Relaxed crystal structures

Sc3CrC3 (Cmcm), relaxed in PBEsol:
{"group": "Cmcm", "cell": {"a": 8.149, "b": 9.58, "c": 4.661}, "sites": [["Sc", "4c", 0, 0.1102, 0.25], ["Sc", "8g", 0.2201, 0.3808, 0.25], ["Cr", "4c", 0, 0.6892, 0.25], ["C", "4c", 0, 0.8767, 0.25], ["C", "8g", 0.2102, 0.6229, 0.25]]}
